Relaxed structures: Immm RbO(001) on P3221 SiO2(01-11)

4 cells of RbO(001) on 3 of SiO2(01-11), with [1-10] along [1-213]; the film is strained by +1.5% and +0.0% in the plane and −0.2% along its normal. The learned potential PET-MAD placed the film on the substrate, for up to three pairs of terminations. DFT then relaxed up to 6 Å on each side of the interface, with the rest of the substrate held and the rest of the film rigid, and the same atoms of each slab alone.

The interface (156 O, 48 Rb and 54 Si atoms), relaxed in r2SCAN+rVV10:
258
Lattice="-2.437 6.8404 0 -12.185 -6.8404 0 0 0 56" pbc="T T F"
O -13.514 -1.362 7.279
O -8.64 -1.362 7.279
O -3.766 -1.362 7.279
O -10.377 -3.368 8.078
O -7.94 3.472 8.078
O -3.065 3.472 8.078
Si -9.454 -2.025 8.394
Si -4.58 -2.025 8.394
Si -2.143 4.815 8.394
O -12.298 -5.225 8.544
O -9.861 1.616 8.544
O -4.987 1.616 8.544
Si -10.875 -4.575 8.964
Si -8.438 2.265 8.964
Si -3.564 2.265 8.964
O -12.319 0.99 9.092
O -7.445 0.99 9.092
O -2.571 0.99 9.092
O -10.539 -0.976 9.183
O -5.665 -0.976 9.183
Si -10.815 0.562 9.249
Si -5.941 0.562 9.249
Si -1.067 0.562 9.249
O -3.228 5.864 9.183
O -13.479 -2.534 9.752
O -8.605 -2.534 9.752
O -6.168 4.306 9.752
O -11.085 -4.132 10.525
O -8.648 2.708 10.525
O -3.774 2.708 10.525
O -10.47 0.84 11.195
O -5.596 0.84 11.195
O -0.722 0.84 11.195
Si -13.465 -2.137 11.283
Si -8.591 -2.137 11.283
Si -6.154 4.703 11.283
O -12.473 -0.868 11.566
O -7.599 -0.867 11.566
O -2.725 -0.868 11.566
Si -12.012 -4.604 11.717
Si -9.575 2.236 11.717
Si -4.701 2.236 11.717
O -10.006 -1.704 11.918
O -5.132 -1.704 11.918
O -2.695 5.136 11.918
O -13.042 -3.454 12.146
O -8.168 -3.454 12.146
Si -11.025 -0.511 12.137
Si -6.151 -0.511 12.137
Si -1.277 -0.511 12.137
O -5.731 3.386 12.146
O -11.078 -4.918 12.972
O -8.641 1.922 12.972
O -3.767 1.922 12.972
O -11.078 -0.194 13.713
O -6.204 -0.194 13.713
O -1.33 -0.194 13.713
Si -11.053 -4.657 14.568
Si -8.616 2.183 14.568
Si -3.742 2.183 14.568
O -12.947 -1.725 14.716
O -8.073 -1.725 14.716
O -3.199 -1.725 14.716
O -10.093 -3.396 14.888
O -7.656 3.445 14.888
O -2.782 3.444 14.888
Si -12.012 -0.438 15.003
Si -7.138 -0.438 15.003
Si -2.264 -0.438 15.003
O -12.53 -4.321 15.118
O -10.093 2.519 15.118
O -5.219 2.519 15.118
O -12.947 0.849 15.29
O -8.073 0.849 15.29
O -3.199 0.849 15.29
Si -13.49 -3.06 15.439
Si -8.616 -3.06 15.439
Si -6.179 3.78 15.439
O -11.078 -0.683 16.294
O -6.204 -0.683 16.294
O -1.33 -0.683 16.294
O -13.515 -2.799 17.034
O -8.641 -2.799 17.034
O -6.204 4.042 17.034
Si -11.053 -0.421 17.889
Si -6.179 -0.421 17.889
Si -1.305 -0.421 17.889
O -10.51 -4.33 18.038
O -8.073 2.51 18.038
O -3.199 2.51 18.038
O -10.093 0.84 18.21
O -5.219 0.84 18.21
O -0.345 0.84 18.21
Si -9.575 -3.043 18.325
Si -7.138 3.797 18.325
Si -2.264 3.797 18.325
O -12.53 -0.085 18.44
O -7.656 -0.085 18.44
O -2.782 -0.085 18.44
O -10.51 -1.756 18.612
O -5.636 -1.756 18.612
O -3.199 5.085 18.612
Si -11.053 -5.665 18.76
Si -8.616 1.176 18.76
Si -3.742 1.176 18.76
O -8.641 -3.287 19.615
O -6.204 3.553 19.615
O -1.33 3.553 19.615
O -11.078 -5.403 20.356
O -8.641 1.437 20.356
O -3.767 1.437 20.356
Si -13.47 -2.994 21.201
Si -8.594 -2.997 21.202
O -10.588 -0.061 21.208
O -5.716 -0.057 21.235
O -0.841 -0.054 21.237
Si -6.161 3.856 21.197
O -5.147 5.056 21.444
O -12.465 -1.786 21.455
O -7.585 -1.793 21.46
Si -11.998 -5.726 21.626
Si -9.565 1.105 21.619
Si -4.688 1.111 21.622
O -10.049 -2.653 21.782
O -5.174 -2.648 21.787
O -2.737 4.189 21.788
Si -11.031 -1.374 22.065
Si -6.16 -1.375 22.088
Si -3.721 5.464 22.08
O -12.903 -4.33 22.204
O -8.035 -4.344 22.192
O -5.607 2.505 22.183
O -11.047 -6.18 22.821
O -8.613 0.638 22.809
O -3.727 0.674 22.814
O -11.024 -0.981 23.605
O -6.156 -0.994 23.632
O -3.729 5.825 23.629
Si -8.361 -4.086 24.09
Si -5.947 2.767 24.053
Si -1.041 2.768 24.087
O -8.064 -2.556 24.244
O -5.7 4.311 24.197
O -9.879 -4.467 24.319
O -12.919 -2.547 24.284
O -7.451 2.347 24.311
O -2.558 2.384 24.319
Si -10.864 -5.755 24.384
Si -8.435 1.06 24.374
Si -3.558 1.109 24.377
O -12.297 -5.141 24.841
O -9.869 1.674 24.821
O -4.992 1.729 24.802
Si -6.993 -1.487 25
Si -11.847 -1.448 24.984
Si -4.615 5.353 24.97
O -12.805 -0.121 25.272
O -7.953 -0.146 25.279
O -3.083 -0.112 25.263
O -6.201 -2.057 26.175
O -11.005 -1.96 26.156
O -3.888 4.774 26.182
Rb -9.483 -0.396 28.162
Rb -7.187 3.464 28.188
Rb -11.976 -3.509 28.3
Rb -2.122 -0.301 28.328
O -7.726 1.14 29.818
O -8.933 1.948 29.815
O -1.59 1.965 29.944
O -12.575 -5.706 29.963
O -10.149 -2.318 30.015
O -11.327 -1.447 29.996
O -4.048 -1.422 30.017
O -5.318 4.541 30.036
Rb -5.887 -0.111 31.445
Rb -8.29 -3.58 31.453
Rb -13.166 -0.138 31.471
Rb -3.433 3.281 31.46
Rb -11.974 -3.584 31.65
Rb -9.512 -0.125 31.577
Rb -7.139 3.231 31.586
Rb -2.227 -0.132 31.653
O -10.115 -4.835 33.295
O -13.793 -2.272 33.307
O -6.482 -2.268 33.283
O -7.695 -1.408 33.281
O -11.339 1.144 33.305
O -4.059 1.157 33.297
O -5.272 2.019 33.3
O -2.818 5.433 33.302
Rb -8.306 -3.546 34.98
Rb -13.18 -0.126 34.98
Rb -5.869 -0.126 34.98
Rb -3.432 3.294 34.98
Rb -11.962 -3.547 35.062
Rb -9.525 -0.127 35.062
Rb -2.214 -0.127 35.062
Rb -7.088 3.293 35.062
O -12.571 -5.711 36.77
O -10.134 -2.29 36.77
O -11.342 -1.378 36.776
O -4.031 -1.378 36.776
O -7.697 1.13 36.77
O -8.905 2.042 36.776
O -1.594 2.042 36.776
O -5.26 4.55 36.77
Rb -11.962 -3.546 38.484
Rb -9.525 -0.126 38.484
Rb -2.214 -0.126 38.484
Rb -7.088 3.294 38.484
Rb -8.306 -3.547 38.566
Rb -13.18 -0.127 38.566
Rb -5.869 -0.127 38.566
Rb -3.432 3.293 38.566
O -10.124 -4.798 40.279
O -13.79 -2.29 40.274
O -6.479 -2.291 40.274
O -7.687 -1.378 40.279
O -11.353 1.13 40.274
O -4.042 1.13 40.274
O -5.25 2.042 40.279
O -2.813 5.462 40.279
Rb -8.306 -3.546 41.988
Rb -13.18 -0.126 41.988
Rb -5.869 -0.126 41.988
Rb -3.432 3.294 41.988
Rb -11.962 -3.547 42.07
Rb -9.525 -0.127 42.07
Rb -2.214 -0.127 42.07
Rb -7.088 3.293 42.07
O -12.565 -5.697 43.76
O -10.128 -2.277 43.76
O -11.354 -1.399 43.765
O -4.043 -1.399 43.765
O -7.691 1.143 43.76
O -8.917 2.022 43.765
O -1.606 2.022 43.765
O -5.254 4.564 43.76
Rb -8.314 -3.553 45.458
Rb -13.188 -0.132 45.458
Rb -5.877 -0.132 45.458
Rb -3.44 3.288 45.458
Rb -11.964 -3.549 45.552
Rb -9.527 -0.129 45.552
Rb -2.216 -0.129 45.552
Rb -7.09 3.291 45.552
O -10.143 -4.825 47.18
O -13.786 -2.283 47.175
O -6.475 -2.283 47.175
O -7.706 -1.404 47.18
O -11.349 1.137 47.175
O -4.038 1.137 47.175
O -5.269 2.016 47.18
O -2.832 5.436 47.18
Rb -8.306 -3.555 48.738
Rb -13.18 -0.134 48.738
Rb -5.868 -0.135 48.738
Rb -3.432 3.286 48.738

The strained slab of Immm RbO(001) alone (48 O and 48 Rb atoms), relaxed in r2SCAN+rVV10:
96
Lattice="-2.437 6.8404 0 -12.185 -6.8404 0 0 0 33.6" pbc="T T F"
Rb -11.948 -3.53 6.627
Rb -9.511 -0.109 6.626
Rb -2.199 -0.11 6.627
Rb -7.075 3.312 6.626
O -12.557 -5.674 8.137
O -10.121 -2.253 8.135
O -11.345 -1.382 8.133
O -4.034 -1.381 8.133
O -7.684 1.167 8.134
O -8.908 2.039 8.132
O -1.597 2.038 8.134
O -5.247 4.587 8.136
Rb -8.294 -3.524 9.751
Rb -13.167 -0.104 9.752
Rb -5.856 -0.103 9.751
Rb -3.419 3.316 9.752
Rb -11.952 -3.526 9.896
Rb -9.515 -0.106 9.895
Rb -2.205 -0.107 9.896
Rb -7.079 3.313 9.895
O -10.123 -4.798 11.555
O -13.776 -2.246 11.558
O -6.465 -2.245 11.557
O -7.686 -1.378 11.555
O -11.339 1.175 11.558
O -4.028 1.175 11.558
O -5.25 2.042 11.555
O -2.812 5.462 11.555
Rb -11.95 -3.521 13.339
Rb -8.294 -3.52 13.257
Rb -13.168 -0.1 13.257
Rb -9.513 -0.101 13.339
Rb -5.857 -0.1 13.257
Rb -2.202 -0.101 13.339
Rb -7.076 3.319 13.339
Rb -3.42 3.32 13.257
O -12.559 -5.685 15.047
O -10.122 -2.264 15.047
O -7.685 1.156 15.047
O -5.248 4.576 15.047
O -11.33 -1.352 15.052
O -4.019 -1.352 15.052
O -8.893 2.068 15.052
O -1.582 2.068 15.052
Rb -11.95 -3.52 16.761
Rb -8.294 -3.521 16.843
Rb -13.168 -0.101 16.843
Rb -9.513 -0.1 16.761
Rb -5.857 -0.101 16.843
Rb -2.202 -0.1 16.761
Rb -7.076 3.32 16.761
Rb -3.42 3.319 16.843
O -10.111 -4.772 18.556
O -13.778 -2.264 18.551
O -6.467 -2.264 18.551
O -7.675 -1.352 18.556
O -11.341 1.156 18.551
O -4.03 1.156 18.551
O -5.238 2.068 18.556
O -2.801 5.488 18.556
Rb -11.95 -3.521 20.347
Rb -8.294 -3.52 20.265
Rb -13.168 -0.1 20.265
Rb -9.513 -0.101 20.347
Rb -5.857 -0.1 20.265
Rb -2.202 -0.101 20.347
Rb -7.076 3.319 20.347
Rb -3.42 3.32 20.265
O -12.553 -5.671 22.037
O -10.116 -2.251 22.037
O -11.342 -1.372 22.042
O -4.031 -1.372 22.042
O -7.679 1.169 22.037
O -8.905 2.048 22.042
O -1.594 2.048 22.042
O -5.242 4.59 22.037
Rb -8.302 -3.526 23.735
Rb -13.176 -0.106 23.735
Rb -5.865 -0.106 23.735
Rb -3.428 3.314 23.735
Rb -11.952 -3.523 23.829
Rb -9.515 -0.103 23.829
Rb -2.204 -0.103 23.829
Rb -7.078 3.317 23.829
O -10.131 -4.798 25.457
O -13.774 -2.257 25.452
O -6.463 -2.257 25.452
O -7.694 -1.378 25.457
O -11.337 1.163 25.452
O -4.026 1.163 25.452
O -5.257 2.042 25.457
O -2.82 5.462 25.457
Rb -8.293 -3.529 27.015
Rb -13.167 -0.108 27.015
Rb -5.856 -0.108 27.015
Rb -3.419 3.312 27.015
